Relaxed crystal structures

K2CdI2F2 (I4/mmm), relaxed in vdW-DF3-opt2:
{"group": "I4/mmm", "cell": {"a": 4.665, "c": 16.938}, "sites": [["K", "4e", 0, 0, 0.3957], ["Cd", "2a", 0, 0, 0], ["I", "4e", 0, 0, 0.1683], ["F", "4c", 0, 0.5, 0]]}

KCdF3 (Pm-3m), relaxed in vdW-DF3-opt2:
{"group": "Pm-3m", "cell": {"a": 4.4}, "sites": [["K", "1b", 0.5, 0.5, 0.5], ["Cd", "1a", 0, 0, 0], ["F", "3d", 0.5, 0, 0]]}

K2CdF4 (I4/mmm), relaxed in vdW-DF3-opt2:
{"group": "I4/mmm", "cell": {"a": 4.386, "c": 13.255}, "sites": [["K", "4e", 0, 0, 0.3568], ["Cd", "2a", 0, 0, 0], ["F", "4e", 0, 0, 0.1667], ["F", "4c", 0, 0.5, 0]]}

KIF6 (R-3), relaxed in vdW-DF3-opt2:
{"group": "R-3", "cell": {"a": 7.546, "c": 7.539}, "sites": [["K", "3b", 0, 0, 0.5], ["I", "3a", 0, 0, 0], ["F", "18f", 0.1745, 0.2349, 0.1622]]}

KF3 (I4/mcm), relaxed in vdW-DF3-opt2:
{"group": "I4/mcm", "cell": {"a": 6.031, "c": 6.848}, "sites": [["K", "4a", 0, 0, 0.25], ["F", "4d", 0, 0.5, 0], ["F", "8h", 0.2028, 0.7028, 0]]}

KI (Pm-3m), relaxed in vdW-DF3-opt2:
{"group": "Pm-3m", "cell": {"a": 4.221}, "sites": [["K", "1a", 0, 0, 0], ["I", "1b", 0.5, 0.5, 0.5]]}

KCdI3 (Cmcm), relaxed in vdW-DF3-opt2:
{"group": "Cmcm", "cell": {"a": 4.398, "b": 14.624, "c": 11.27}, "sites": [["K", "4c", 0, 0.2491, 0.25], ["Cd", "4a", 0, 0, 0], ["I", "4c", 0, 0.9338, 0.25], ["I", "8f", 0, 0.637, 0.0476]]}

KCdI3 (R3c), relaxed in vdW-DF3-opt2:
{"group": "R3c", "cell": {"a": 8.249, "c": 19.855}, "sites": [["K", "6a", 0, 0, 0.303], ["Cd", "6a", 0, 0, 0.0301], ["I", "18b", 0.4124, 0.0072, 0.2719]]}

KF5 (I4/mmm), relaxed in vdW-DF3-opt2:
{"group": "I4/mmm", "cell": {"a": 5.736, "c": 5.317}, "sites": [["K", "2b", 0, 0, 0.5], ["F", "2a", 0, 0, 0], ["F", "8i", 0.364, 0, 0]]}

KF5 (Fmm2), relaxed in vdW-DF3-opt2:
{"group": "Fmm2", "cell": {"a": 5.317, "b": 8.15, "c": 8.133}, "sites": [["K", "4a", 0, 0, 0.5], ["F", "4a", 0, 0, 0.0288], ["F", "8c", 0, 0.1809, 0.1883], ["F", "8c", 0, 0.1791, 0.8206]]}

KCdF3 (R-3c), relaxed in vdW-DF3-opt2:
{"group": "R-3c", "cell": {"a": 6.216, "c": 14.677}, "sites": [["K", "6a", 0, 0, 0.25], ["Cd", "6b", 0, 0, 0], ["F", "18e", 0.4213, 0, 0.25]]}

KIF6 (R-3m), relaxed in vdW-DF3-opt2:
{"group": "R-3m", "cell": {"a": 7.684, "c": 7.598}, "sites": [["K", "3b", 0, 0, 0.5], ["I", "3a", 0, 0, 0], ["F", "18h", 0.1197, 0.2394, 0.1607]]}
